Relaxed surfaces of HfTi6Mn2 (C2/m)

Miller indices refer to the conventional cell with roughly a = 10.2 Å, b = 3.1 Å, c = 9.7 Å, beta = 108.7°. A slab's termination, or an adsorbate's site, needn't be the most stable one. Unless it was free, the lattice is the bulk crystal's, which may come from another functional.

A (203) slab (5 Hf, 10 Mn and 30 Ti atoms), relaxed in r2SCAN:
45
Lattice="3.0634 0 0 1.5317 20.6526 0 0 0 24.4729" pbc="T T F"
Ti 3.063 8.556 7.428
Ti 3.063 5.022 7.534
Ti 3.063 17.731 7.635
Hf 1.532 11.624 7.744
Ti 3.063 14.258 7.729
Mn 1.532 6.801 7.851
Ti 1.532 20.256 7.863
Ti 1.532 2.102 8.024
Mn 1.532 16.071 8.397
Ti 1.532 9.447 9.67
Ti 1.532 4.276 9.779
Mn 3.063 2.194 9.909
Hf 3.063 6.857 9.948
Mn 3.063 11.509 9.872
Ti 1.532 0.168 10.036
Ti 1.532 13.518 10.002
Ti 1.532 18.344 10.149
Ti 3.063 15.925 10.205
Ti 3.063 8.898 12.026
Ti 1.532 11.407 11.957
Hf 1.532 2.31 12.236
Ti 3.063 4.946 12.152
Mn 3.063 18.354 12.184
Mn 1.532 6.919 12.288
Ti 1.532 20.327 12.321
Ti 1.532 16.375 12.446
Ti 3.063 13.865 12.516
Ti 3.063 6.928 14.323
Ti 1.532 9.348 14.268
Ti 1.532 4.452 14.437
Ti 3.063 11.755 14.471
Hf 1.532 18.416 14.525
Mn 3.063 2.426 14.564
Mn 1.532 13.763 14.601
Ti 1.532 0.344 14.694
Ti 3.063 15.825 14.803
Mn 3.063 9.201 16.076
Ti 1.532 2.518 16.449
Ti 3.063 5.017 16.609
Mn 3.063 18.472 16.622
Ti 1.532 11.015 16.743
Hf 3.063 13.648 16.728
Ti 1.532 7.541 16.838
Ti 1.532 20.251 16.939
Ti 1.532 16.717 17.045

A (203) slab with Mn4Ti14 beyond the crystal's formula (8 Hf, 20 Mn and 62 Ti atoms), relaxed in r2SCAN:
90
Lattice="6.1267 0 0 1.5317 20.6526 0 0 0 24.4729" pbc="T T F"
Ti 3.071 8.54 7.423
Ti 6.118 8.539 7.422
Ti 3.063 5.009 7.529
Ti 6.127 5.01 7.529
Ti 3.069 17.718 7.644
Ti 6.122 17.718 7.643
Mn 1.531 6.794 7.84
Mn 4.595 6.785 7.843
Hf 4.595 11.611 7.76
Ti 3.054 14.232 7.752
Ti 6.137 14.231 7.754
Ti 1.53 20.248 7.87
Ti 4.597 20.244 7.869
Ti 1.531 2.093 8.022
Ti 4.596 2.094 8.022
Ti 1.533 11.654 7.95
Mn 1.532 16.058 8.4
Mn 4.595 16.054 8.402
Ti 1.531 9.438 9.637
Ti 4.595 9.432 9.646
Ti 1.531 4.27 9.777
Ti 4.595 4.272 9.775
Mn 3.063 2.191 9.908
Mn 6.127 2.19 9.908
Hf 3.062 6.854 9.94
Hf 6.127 6.852 9.94
Mn 3.057 11.525 9.862
Mn 6.133 11.526 9.862
Ti 1.533 0.165 10.039
Ti 4.594 0.166 10.041
Ti 1.532 13.538 10.027
Ti 4.595 13.527 10.007
Ti 3.065 15.931 10.21
Ti 6.125 15.929 10.212
Ti 1.531 18.342 10.155
Ti 4.596 18.341 10.155
Ti 1.532 11.405 11.947
Ti 4.595 11.409 11.942
Ti 3.062 8.904 12.016
Ti 6.128 8.901 12.014
Ti 3.063 4.947 12.149
Ti 6.126 4.947 12.149
Hf 1.532 2.31 12.236
Hf 4.595 2.31 12.236
Mn 3.063 18.353 12.192
Mn 6.127 18.352 12.193
Mn 1.532 6.919 12.281
Mn 4.594 6.921 12.28
Ti 1.532 20.325 12.324
Ti 4.595 20.326 12.324
Ti 3.063 13.868 12.526
Ti 6.127 13.863 12.531
Ti 1.534 16.368 12.457
Ti 4.594 16.372 12.459
Ti 3.064 6.931 14.318
Ti 6.126 6.931 14.318
Ti 1.53 9.342 14.263
Ti 4.597 9.344 14.261
Ti 1.531 4.455 14.434
Ti 4.596 4.454 14.432
Ti 3.063 11.735 14.445
Ti 6.127 11.746 14.466
Hf 1.533 18.419 14.533
Hf 4.595 18.42 14.533
Mn 3.063 2.43 14.565
Mn 6.127 2.429 14.565
Mn 1.538 13.748 14.611
Mn 4.589 13.747 14.611
Ti 4.595 0.348 14.698
Ti 1.532 0.351 14.696
Ti 3.064 15.835 14.836
Ti 6.127 15.841 14.827
Mn 3.063 9.215 16.072
Mn 6.127 9.219 16.071
Ti 1.532 2.527 16.451
Ti 4.594 2.526 16.451
Ti 3.062 13.619 16.523
Ti 3.065 5.025 16.603
Ti 6.125 5.029 16.604
Mn 3.064 18.479 16.633
Mn 6.127 18.488 16.63
Ti 1.541 11.041 16.721
Ti 4.585 11.042 16.719
Hf 6.127 13.662 16.713
Ti 1.526 7.555 16.829
Ti 4.6 7.554 16.83
Ti 1.532 20.263 16.943
Ti 4.595 20.263 16.944
Ti 1.524 16.733 17.05
Ti 4.604 16.734 17.051

A (203) slab with Mn4Ti14 beyond the crystal's formula (3 Hf, 10 Mn and 32 Ti atoms), relaxed in r2SCAN:
45
Lattice="3.0634 0 0 1.5317 20.6526 0 0 0 24.4729" pbc="T T F"
Ti 3.063 8.534 7.42
Ti 3.063 5.003 7.528
Ti 3.063 17.712 7.65
Mn 1.532 6.786 7.836
Ti 3.063 14.206 7.774
Ti 1.532 20.239 7.873
Ti 1.532 2.091 8.024
Ti 1.532 11.631 7.962
Mn 1.532 16.041 8.399
Ti 1.532 9.426 9.621
Ti 1.532 4.27 9.776
Mn 3.063 11.54 9.85
Mn 3.063 2.19 9.909
Hf 3.063 6.853 9.936
Ti 1.532 0.162 10.042
Ti 1.532 13.546 10.027
Ti 3.063 15.931 10.211
Ti 1.532 18.337 10.156
Ti 1.532 11.412 11.937
Ti 3.063 8.91 12.008
Ti 3.063 4.951 12.147
Hf 1.532 2.31 12.236
Mn 3.063 18.347 12.197
Mn 1.532 6.925 12.276
Ti 1.532 20.322 12.326
Ti 3.063 13.861 12.536
Ti 1.532 16.363 12.465
Ti 3.063 6.935 14.316
Ti 1.532 9.342 14.262
Ti 1.532 4.458 14.431
Ti 3.063 11.727 14.446
Hf 1.532 18.419 14.537
Mn 3.063 2.431 14.564
Mn 1.532 13.733 14.623
Ti 1.532 0.35 14.697
Ti 3.063 15.847 14.852
Mn 3.063 9.231 16.074
Ti 1.532 2.529 16.449
Ti 3.063 13.642 16.511
Ti 3.063 5.034 16.6
Mn 3.063 18.487 16.637
Ti 1.532 11.067 16.699
Ti 1.532 7.561 16.823
Ti 1.532 20.269 16.945
Ti 1.532 16.739 17.053

A (203) slab with HfTi2 beyond the crystal's formula (6 Hf, 10 Mn and 32 Ti atoms), relaxed in r2SCAN:
48
Lattice="3.0634 0 0 1.5317 20.6526 0 0 0 26.7467" pbc="T T F"
Ti 3.063 17.608 7.722
Ti 3.063 14.148 7.825
Ti 1.532 1.918 7.925
Hf 1.532 11.634 7.941
Ti 1.532 20.174 7.873
Mn 1.532 15.958 8.481
Ti 1.532 4.177 9.702
Mn 3.063 2.124 9.792
Hf 3.063 6.952 9.801
Ti 1.532 0.082 10.013
Ti 1.532 9.546 9.954
Mn 3.063 11.538 10.044
Ti 1.532 13.514 10.172
Ti 1.532 18.267 10.174
Ti 3.063 15.9 10.296
Ti 3.063 4.882 11.894
Mn 1.532 6.903 11.976
Hf 1.532 2.276 12.071
Ti 3.063 8.928 12.114
Ti 1.532 11.419 12.189
Mn 3.063 18.306 12.317
Ti 1.532 20.223 12.3
Ti 1.532 16.383 12.538
Ti 3.063 13.846 12.669
Ti 3.063 6.841 14.078
Ti 1.532 4.304 14.209
Ti 1.532 0.464 14.447
Mn 3.063 2.381 14.429
Ti 1.532 9.268 14.558
Ti 3.063 11.759 14.633
Hf 1.532 18.411 14.676
Mn 1.532 13.784 14.77
Ti 3.063 15.805 14.853
Ti 3.063 4.787 16.45
Ti 1.532 2.42 16.573
Ti 1.532 7.173 16.575
Mn 3.063 9.149 16.703
Ti 1.532 20.605 16.734
Ti 1.532 11.141 16.793
Hf 3.063 13.735 16.946
Ti 1.532 16.51 17.044
Mn 3.063 18.563 16.955
Mn 1.532 4.73 18.266
Hf 1.532 9.053 18.806
Ti 1.532 18.769 18.822
Ti 1.532 0.513 18.874
Ti 3.063 6.539 18.921
Ti 3.063 3.079 19.025

A (203) slab with HfMn2Ti4 beyond the crystal's formula (10 Hf, 20 Mn and 58 Ti atoms), relaxed in r2SCAN:
88
Lattice="3.0634 0 0 0 41.3052 0 0 0 24.4729" pbc="T T F"
Ti 1.532 29.155 7.377
Ti 0 8.497 7.554
Ti 1.532 25.566 7.57
Ti 0 4.982 7.717
Ti 0 14.127 7.728
Hf 0 32.304 7.749
Ti 1.532 34.935 7.742
Ti 1.532 38.416 7.668
Hf 1.532 11.508 7.768
Ti 0 17.771 7.77
Mn 0 27.424 7.815
Ti 0 22.978 7.949
Ti 0 40.947 7.933
Mn 1.532 6.767 8.023
Ti 1.532 2.158 8.119
Mn 1.532 16.027 8.16
Mn 0 36.747 8.416
Ti 0 30.103 9.616
Ti 0 20.768 9.725
Ti 1.532 9.408 9.802
Mn 1.532 22.916 9.777
Ti 0 24.975 9.82
Mn 0 11.454 9.912
Hf 1.532 27.528 9.912
Mn 1.532 32.178 9.866
Mn 0 2.222 10.021
Ti 1.532 4.266 9.962
Ti 1.532 13.466 9.972
Ti 0 15.902 10.024
Ti 0 34.187 10.01
Ti 1.532 0.206 10.1
Hf 0 6.821 10.132
Ti 1.532 18.267 10.133
Ti 1.532 36.592 10.224
Ti 0 39.006 10.171
Ti 0 32.057 11.937
Ti 1.532 11.418 12.004
Ti 1.532 20.373 12.033
Ti 1.532 29.562 11.995
Ti 0 8.938 12.142
Mn 0 18.343 12.087
Hf 0 22.944 12.096
Ti 1.532 25.63 12.133
Mn 1.532 38.995 12.215
Ti 1.532 16.335 12.331
Mn 0 27.582 12.258
Ti 0 40.948 12.34
Hf 1.532 2.329 12.377
Ti 0 4.899 12.44
Mn 1.532 6.929 12.385
Ti 0 13.854 12.469
Ti 1.532 34.521 12.536
Ti 0 37.016 12.478
Ti 0 29.986 14.249
Ti 0 7.006 14.34
Hf 1.532 18.452 14.341
Ti 1.532 27.572 14.302
Ti 1.532 9.371 14.449
Ti 0 25.066 14.373
Ti 0 11.807 14.501
Ti 0 21.006 14.511
Mn 1.532 23.051 14.451
Ti 1.532 32.391 14.462
Mn 1.532 13.819 14.56
Mn 0 34.4 14.607
Hf 0 39.05 14.561
Ti 1.532 0.298 14.653
Mn 0 2.357 14.696
Ti 1.532 4.505 14.748
Ti 0 15.865 14.671
Ti 1.532 36.475 14.857
Mn 1.532 29.831 16.057
Mn 0 9.246 16.313
Mn 0 18.506 16.45
Ti 0 23.114 16.354
Ti 1.532 2.295 16.524
Ti 1.532 25.631 16.54
Ti 1.532 7.502 16.702
Ti 1.532 11.146 16.745
Hf 0 13.765 16.705
Ti 0 31.643 16.731
Hf 1.532 34.274 16.724
Mn 1.532 39.154 16.658
Ti 1.532 20.29 16.756
Ti 0 28.162 16.805
Ti 1.532 16.775 16.919
Ti 0 41.011 16.903
Ti 0 37.422 17.096

A (203) slab with Ti2 beyond the crystal's formula (10 Hf, 20 Mn and 62 Ti atoms), relaxed in r2SCAN:
92
Lattice="3.0634 0 0 0 41.3052 0 0 0 28.2656" pbc="T T F"
Ti 0 38.966 7.732
Ti 1.532 20.048 9.36
Mn 1.532 38.951 9.447
Ti 0 41.137 9.448
Hf 1.532 2.482 9.539
Ti 1.532 16.513 9.473
Ti 1.532 29.187 9.504
Ti 0 36.811 9.492
Ti 0 5.144 9.595
Ti 0 8.595 9.633
Hf 0 23.071 9.633
Ti 1.532 25.705 9.606
Ti 0 31.662 9.721
Ti 1.532 11.094 9.835
Mn 0 18.291 9.789
Ti 1.532 34.229 9.848
Ti 0 13.592 9.983
Mn 1.532 6.878 10.305
Mn 0 27.514 10.262
Ti 1.532 0.385 11.644
Ti 0 20.929 11.609
Ti 0 15.77 11.718
Mn 0 34.342 11.741
Ti 1.532 36.374 11.703
Hf 0 39.005 11.659
Mn 0 2.364 11.754
Mn 1.532 22.974 11.774
Ti 1.532 4.34 11.889
Mn 1.532 13.675 11.861
Hf 1.532 18.34 11.888
Ti 0 24.979 11.885
Ti 1.532 32.29 11.876
Ti 0 11.65 11.991
Ti 0 29.81 12.006
Ti 0 6.768 12.135
Ti 1.532 9.171 12.082
Ti 1.532 27.389 12.069
Ti 1.532 2.263 13.903
Ti 0 22.896 13.873
Ti 0 40.975 13.895
Ti 1.532 20.383 13.959
Mn 1.532 29.827 14.043
Ti 0 37.132 13.992
Mn 1.532 39.051 14.039
Ti 1.532 16.427 14.098
Hf 1.532 34.43 14.091
Mn 0 9.184 14.227
Hf 0 13.805 14.174
Mn 0 18.408 14.223
Ti 0 31.808 14.168
Ti 1.532 11.104 14.274
Ti 0 27.853 14.307
Ti 0 4.667 14.362
Ti 1.532 7.26 14.371
Ti 1.532 25.34 14.393
Ti 1.532 0.162 16.13
Ti 0 20.846 16.196
Ti 0 39.064 16.184
Ti 1.532 18.425 16.259
Ti 1.532 36.586 16.275
Ti 0 2.59 16.377
Ti 0 15.945 16.389
Ti 1.532 23.256 16.381
Hf 0 29.895 16.378
Mn 0 34.56 16.405
Mn 1.532 4.566 16.511
Mn 1.532 13.893 16.525
Mn 0 25.261 16.492
Ti 1.532 32.465 16.548
Ti 0 6.545 16.622
Hf 1.532 9.23 16.607
Ti 0 11.861 16.563
Ti 1.532 27.306 16.657
Mn 0 0.052 17.96
Mn 1.532 20.721 18.004
Ti 1.532 34.643 18.282
Ti 0 14.006 18.417
Ti 0 37.141 18.431
Ti 1.532 16.573 18.544
Mn 1.532 29.944 18.476
Hf 1.532 25.164 18.632
Ti 1.532 39.641 18.633
Ti 1.532 1.786 18.671
Hf 0 4.448 18.727
Ti 0 22.531 18.66
Ti 1.532 7.098 18.818
Mn 0 9.285 18.818
Ti 1.532 11.424 18.774
Ti 0 19.048 18.762
Ti 0 31.722 18.792
Ti 0 28.187 18.905
Ti 1.532 9.269 20.534

A (203) slab with Hf12Mn4 beyond the crystal's formula (15 Hf, 10 Mn and 18 Ti atoms), relaxed in r2SCAN:
43
Lattice="3.0634 0 0 1.5317 20.6526 0 0 0 24.1712" pbc="T T F"
Hf 1.532 4.095 7.105
Hf 1.532 0.26 7.291
Hf 1.532 9.687 7.371
Hf 3.063 6.97 7.551
Mn 3.063 2.245 7.717
Hf 1.532 13.559 7.65
Hf 1.532 18.229 7.721
Mn 3.063 11.624 8.15
Ti 3.063 4.893 9.626
Mn 1.532 6.911 9.738
Ti 1.532 16.156 9.726
Hf 1.532 2.268 9.789
Ti 3.063 8.919 9.81
Mn 3.063 18.311 9.763
Ti 1.532 20.312 9.755
Ti 1.532 11.368 9.935
Ti 3.063 13.747 10.151
Ti 3.063 6.848 11.838
Ti 1.532 4.349 11.896
Ti 1.532 0.322 12.11
Mn 3.063 2.34 12.062
Mn 1.532 13.761 12.109
Ti 3.063 15.78 12.061
Hf 1.532 18.377 12.086
Ti 1.532 9.253 12.333
Ti 3.063 11.753 12.275
Ti 1.532 2.354 14.02
Ti 3.063 4.733 14.236
Ti 1.532 7.182 14.361
Mn 3.063 9.19 14.433
Hf 3.063 13.833 14.382
Ti 1.532 16.442 14.416
Mn 3.063 18.443 14.408
Ti 1.532 20.598 14.445
Ti 1.532 11.209 14.545
Mn 1.532 4.478 16.021
Hf 1.532 18.525 16.45
Hf 3.063 2.542 16.521
Mn 1.532 13.857 16.454
Hf 1.532 9.132 16.621
Hf 3.063 6.414 16.8
Hf 3.063 15.841 16.88
Hf 3.063 12.007 17.066

A (203) slab with Ti4 beyond the crystal's formula (5 Hf, 10 Mn and 34 Ti atoms), relaxed in r2SCAN:
49
Lattice="3.0634 0 0 1.5317 20.6526 0 0 0 28.6837" pbc="T T F"
Ti 1.532 16.039 7.631
Ti 3.063 13.801 7.823
Ti 1.532 0.534 9.708
Ti 3.063 11.689 9.747
Mn 1.532 13.745 9.705
Ti 1.532 3.991 9.767
Ti 3.063 15.814 9.799
Hf 1.532 18.404 9.755
Ti 3.063 6.464 9.966
Ti 1.532 9.03 10.098
Mn 3.063 2.25 10.433
Mn 3.063 9.116 11.996
Ti 1.532 11.151 11.956
Hf 3.063 13.742 11.981
Ti 1.532 16.469 12.029
Mn 3.063 18.398 11.979
Ti 1.532 20.368 12.041
Ti 1.532 7.074 12.11
Ti 1.532 2.148 12.247
Ti 3.063 4.581 12.205
Ti 3.063 15.741 14.196
Ti 1.532 18.348 14.185
Mn 1.532 4.603 14.344
Hf 1.532 9.206 14.342
Ti 3.063 11.879 14.287
Mn 1.532 13.808 14.339
Ti 3.063 6.532 14.397
Ti 1.532 0.063 14.498
Ti 3.063 2.671 14.488
Ti 1.532 16.263 16.437
Ti 3.063 13.831 16.478
Ti 1.532 11.338 16.574
Ti 3.063 18.696 16.643
Mn 3.063 0.014 16.705
Ti 1.532 1.942 16.655
Hf 3.063 4.669 16.703
Ti 1.532 7.261 16.728
Mn 3.063 9.295 16.688
Mn 3.063 16.161 18.251
Ti 1.532 9.381 18.586
Ti 3.063 11.947 18.718
Hf 1.532 0.007 18.928
Ti 3.063 2.597 18.884
Ti 3.063 6.722 18.936
Ti 1.532 14.421 18.917
Mn 1.532 4.666 18.979
Ti 1.532 17.877 18.976
Ti 3.063 4.61 20.861
Ti 1.532 2.372 21.053

A (203) slab with Hf14Mn4 beyond the crystal's formula (17 Hf, 10 Mn and 18 Ti atoms), relaxed in r2SCAN:
45
Lattice="3.0634 0 0 1.5317 20.6526 0 0 0 24.4729" pbc="T T F"
Hf 3.063 17.668 7.228
Hf 3.063 8.72 7.325
Hf 3.063 5.054 7.38
Hf 3.063 14.133 7.495
Hf 1.532 20.31 7.538
Hf 1.532 2.315 7.736
Hf 1.532 11.424 7.697
Mn 1.532 6.899 8.078
Mn 1.532 16.019 8.293
Ti 1.532 0.301 9.918
Mn 3.063 2.314 9.904
Ti 1.532 4.309 9.928
Ti 1.532 9.442 9.889
Mn 3.063 11.418 9.907
Ti 1.532 13.419 9.948
Ti 1.532 18.374 9.963
Hf 3.063 6.875 10.118
Ti 3.063 15.865 10.066
Ti 1.532 11.426 12.049
Mn 3.063 18.357 11.979
Hf 1.532 2.31 12.236
Ti 3.063 8.892 12.214
Ti 1.532 20.325 12.167
Ti 3.063 4.947 12.306
Ti 1.532 16.38 12.259
Ti 3.063 13.847 12.424
Mn 1.532 6.916 12.494
Ti 1.532 9.408 14.407
Hf 1.532 18.397 14.355
Ti 1.532 0.311 14.545
Ti 3.063 6.899 14.51
Ti 3.063 11.854 14.525
Mn 3.063 2.306 14.569
Ti 1.532 4.319 14.555
Mn 1.532 13.855 14.566
Ti 3.063 15.831 14.584
Mn 3.063 9.253 16.18
Mn 3.063 18.373 16.395
Hf 1.532 2.305 16.736
Hf 3.063 13.849 16.776
Hf 3.063 4.962 16.935
Hf 1.532 11.14 16.977
Hf 1.532 16.552 17.148
Hf 1.532 20.219 17.093
Hf 1.532 7.604 17.245

A (203) slab with Ti6 beyond the crystal's formula (10 Hf, 20 Mn and 66 Ti atoms), relaxed in r2SCAN:
96
Lattice="3.0634 0 0 0 41.3052 0 0 0 28.6837" pbc="T T F"
Ti 0 36.66 7.644
Ti 1.532 34.424 7.848
Ti 0 13.737 7.943
Ti 1.532 0.51 9.698
Ti 1.532 3.962 9.741
Ti 0 11.577 9.7
Mn 1.532 13.716 9.657
Ti 0 15.905 9.661
Hf 1.532 18.549 9.746
Mn 0 34.379 9.731
Ti 0 21.212 9.803
Ti 0 24.66 9.841
Ti 1.532 32.327 9.785
Ti 1.532 36.448 9.813
Hf 0 39.038 9.756
Ti 0 6.42 9.93
Ti 1.532 27.126 10.044
Ti 1.532 9.001 10.058
Ti 0 29.665 10.154
Mn 0 2.224 10.421
Mn 1.532 22.94 10.516
Mn 0 9.105 11.948
Ti 1.532 11.145 11.912
Hf 0 13.768 11.871
Ti 1.532 16.454 11.856
Mn 0 18.431 11.963
Ti 0 31.796 11.997
Hf 1.532 34.388 12.008
Ti 0 37.115 12.04
Mn 1.532 39.041 11.982
Ti 0 41.009 12.037
Ti 1.532 7.048 12.069
Ti 1.532 20.406 12.098
Mn 1.532 29.764 12.055
Ti 1.532 2.135 12.237
Ti 0 4.562 12.181
Ti 0 27.725 12.189
Ti 0 22.834 12.345
Ti 1.532 25.239 12.292
Ti 0 15.738 14.106
Ti 1.532 18.331 14.114
Ti 0 11.888 14.206
Mn 1.532 13.813 14.248
Ti 1.532 36.396 14.211
Ti 0 39.001 14.192
Mn 1.532 4.599 14.321
Hf 1.532 9.197 14.285
Ti 1.532 32.536 14.324
Ti 0 6.528 14.359
Mn 0 25.252 14.435
Hf 0 29.867 14.399
Mn 0 34.465 14.363
Ti 1.532 0.063 14.492
Ti 0 2.668 14.473
Ti 1.532 27.176 14.478
Ti 0 20.733 14.57
Ti 1.532 23.326 14.578
Ti 1.532 16.23 16.339
Ti 0 13.825 16.391
Ti 0 36.929 16.447
Ti 1.532 11.339 16.495
Ti 1.532 34.502 16.503
Ti 1.532 1.949 16.644
Mn 0 9.3 16.628
Ti 0 18.658 16.586
Ti 0 32.016 16.614
Ti 1.532 39.361 16.646
Mn 0 0.023 16.702
Hf 0 4.676 16.675
Ti 1.532 7.269 16.687
Mn 1.532 20.633 16.72
Mn 1.532 29.959 16.736
Ti 0 22.61 16.827
Hf 1.532 25.296 16.813
Ti 0 27.919 16.771
Mn 0 16.124 18.168
Mn 1.532 36.84 18.263
Ti 1.532 9.399 18.53
Ti 0 11.938 18.64
Ti 0 30.063 18.625
Ti 1.532 14.404 18.842
Ti 1.532 32.644 18.754
Hf 1.532 0.026 18.928
Ti 0 2.616 18.871
Ti 0 6.737 18.898
Ti 1.532 17.852 18.88
Hf 0 20.515 18.937
Ti 0 35.102 18.943
Mn 1.532 4.685 18.952
Ti 1.532 23.159 19.022
Mn 0 25.348 19.027
Ti 1.532 27.487 18.983
Ti 0 38.554 18.986
Ti 1.532 25.327 20.74
Ti 0 4.64 20.836
Ti 1.532 2.404 21.04

A (203) slab with Mn4Ti10 beyond the crystal's formula (8 Hf, 20 Mn and 58 Ti atoms), relaxed in r2SCAN:
86
Lattice="6.1267 0 0 1.5317 20.6526 0 0 0 24.1712" pbc="T T F"
Ti 1.537 3.87 7.369
Ti 4.589 3.869 7.368
Ti 1.531 0.306 7.58
Ti 4.595 0.306 7.579
Hf 3.063 6.944 7.638
Ti 1.52 9.543 7.605
Ti 4.607 9.543 7.607
Ti 1.531 13.189 7.646
Ti 4.596 13.189 7.648
Mn 3.063 2.156 7.83
Mn 6.127 2.165 7.826
Ti 6.127 6.981 7.831
Ti 1.532 18.437 7.899
Ti 4.594 18.438 7.899
Mn 3.064 11.445 8.029
Mn 6.127 11.443 8.028
Ti 3.063 4.814 9.585
Ti 6.127 4.814 9.58
Ti 1.532 16.22 9.647
Ti 4.595 16.22 9.648
Mn 1.526 6.904 9.746
Mn 4.601 6.904 9.746
Mn 3.063 18.354 9.745
Mn 6.127 18.354 9.744
Ti 3.063 8.908 9.835
Ti 1.531 20.377 9.838
Ti 4.595 20.379 9.838
Hf 1.531 2.255 9.939
Hf 4.595 2.255 9.938
Ti 6.127 8.918 9.855
Ti 1.534 11.334 9.895
Ti 4.593 11.334 9.896
Ti 3.064 13.687 10.007
Ti 6.126 13.687 10.008
Ti 3.064 6.836 11.823
Ti 6.126 6.831 11.831
Ti 3.063 15.764 11.916
Ti 6.127 15.764 11.917
Ti 1.53 4.365 11.958
Ti 4.596 4.362 11.957
Mn 1.532 13.746 11.969
Mn 4.595 13.745 11.969
Hf 1.532 18.377 12.086
Hf 4.595 18.377 12.086
Mn 3.063 2.356 12.202
Mn 6.126 2.355 12.202
Ti 3.062 11.739 12.214
Ti 6.129 11.736 12.213
Ti 1.532 0.338 12.254
Ti 4.595 0.338 12.255
Ti 1.533 9.271 12.34
Ti 4.595 9.265 12.348
Ti 1.532 2.415 14.163
Ti 4.594 2.415 14.164
Hf 3.063 13.847 14.233
Hf 6.128 13.846 14.232
Ti 3.065 4.768 14.275
Ti 6.124 4.767 14.276
Ti 1.531 7.183 14.317
Ti 4.595 7.193 14.336
Ti 1.532 16.377 14.333
Ti 4.595 16.375 14.334
Mn 3.057 9.197 14.425
Mn 6.133 9.198 14.425
Mn 3.063 18.4 14.427
Mn 6.127 18.4 14.426
Ti 1.532 20.534 14.524
Ti 4.595 20.534 14.524
Ti 1.532 11.287 14.591
Ti 4.595 11.288 14.586
Mn 1.531 4.658 16.143
Mn 4.595 4.656 16.143
Ti 1.531 9.12 16.341
Mn 1.532 13.937 16.345
Mn 4.595 13.945 16.342
Ti 1.531 18.317 16.272
Ti 4.596 18.316 16.272
Ti 3.062 2.913 16.524
Ti 6.127 2.913 16.525
Hf 4.595 9.157 16.534
Ti 3.052 6.558 16.564
Ti 6.138 6.558 16.566
Ti 3.064 15.796 16.592
Ti 6.127 15.795 16.591
Ti 3.069 12.233 16.803
Ti 6.121 12.232 16.802

A (203) slab with Mn4Ti12 beyond the crystal's formula (3 Hf, 10 Mn and 30 Ti atoms), relaxed in r2SCAN:
43
Lattice="3.0634 0 0 1.5317 20.6526 0 0 0 24.1712" pbc="T T F"
Ti 1.532 3.86 7.369
Ti 1.532 0.3 7.578
Ti 1.532 9.523 7.628
Ti 1.532 13.171 7.641
Mn 3.063 2.155 7.826
Ti 3.063 6.96 7.852
Ti 1.532 18.439 7.896
Mn 3.063 11.427 8.026
Ti 3.063 4.798 9.565
Ti 1.532 16.225 9.648
Mn 1.532 6.92 9.737
Mn 3.063 18.355 9.744
Ti 1.532 20.376 9.84
Hf 1.532 2.254 9.939
Ti 3.063 8.932 9.856
Ti 1.532 11.337 9.895
Ti 3.063 13.684 10.007
Ti 3.063 6.839 11.818
Ti 3.063 15.761 11.915
Ti 1.532 4.372 11.954
Mn 1.532 13.742 11.969
Hf 1.532 18.377 12.086
Mn 3.063 2.36 12.202
Ti 3.063 11.729 12.217
Ti 1.532 0.34 12.256
Ti 1.532 9.263 12.353
Ti 1.532 2.417 14.164
Hf 3.063 13.848 14.232
Ti 3.063 4.765 14.276
Ti 1.532 7.17 14.315
Ti 1.532 16.378 14.332
Mn 3.063 9.181 14.434
Mn 3.063 18.399 14.427
Ti 1.532 20.529 14.523
Ti 1.532 11.304 14.606
Mn 1.532 4.674 16.145
Ti 1.532 9.141 16.319
Mn 1.532 13.947 16.346
Ti 1.532 18.315 16.276
Ti 3.063 2.93 16.53
Ti 3.063 6.579 16.543
Ti 3.063 15.801 16.593
Ti 3.063 12.242 16.802

A (203) slab with HfTi8 beyond the crystal's formula (5 Hf, 8 Mn and 32 Ti atoms), relaxed in r2SCAN:
45
Lattice="3.0634 0 0 1.5317 20.6526 0 0 0 24.4729" pbc="T T F"
Ti 1.532 6.798 7.02
Ti 3.063 4.55 7.642
Ti 3.063 9.089 7.576
Hf 1.532 11.651 7.641
Ti 3.063 14.335 7.707
Ti 3.063 17.736 7.773
Ti 1.532 2.042 8.029
Ti 1.532 20.167 7.955
Mn 1.532 16.029 8.457
Hf 3.063 6.859 9.64
Ti 1.532 4.215 9.834
Ti 1.532 9.584 9.754
Mn 3.063 2.175 9.926
Mn 3.063 11.538 9.868
Ti 1.532 13.502 10.002
Ti 1.532 0.129 10.093
Ti 1.532 18.321 10.241
Ti 3.063 15.926 10.298
Ti 3.063 8.817 11.948
Ti 1.532 11.432 12.031
Ti 3.063 5.009 12.071
Mn 1.532 6.915 12.065
Hf 1.532 2.31 12.236
Ti 3.063 13.841 12.442
Mn 3.063 18.358 12.407
Ti 1.532 20.264 12.401
Ti 1.532 16.455 12.525
Ti 3.063 6.952 14.231
Ti 1.532 9.346 14.175
Ti 1.532 4.491 14.379
Mn 3.063 2.445 14.547
Ti 3.063 11.771 14.471
Ti 1.532 0.405 14.639
Mn 1.532 13.735 14.605
Ti 3.063 15.688 14.719
Hf 1.532 18.414 14.833
Mn 3.063 9.244 16.016
Ti 1.532 2.578 16.443
Ti 3.063 5.105 16.518
Ti 1.532 7.537 16.7
Ti 3.063 0.07 16.831
Ti 1.532 10.938 16.766
Hf 3.063 13.622 16.832
Ti 1.532 16.184 16.897
Ti 3.063 18.475 17.453
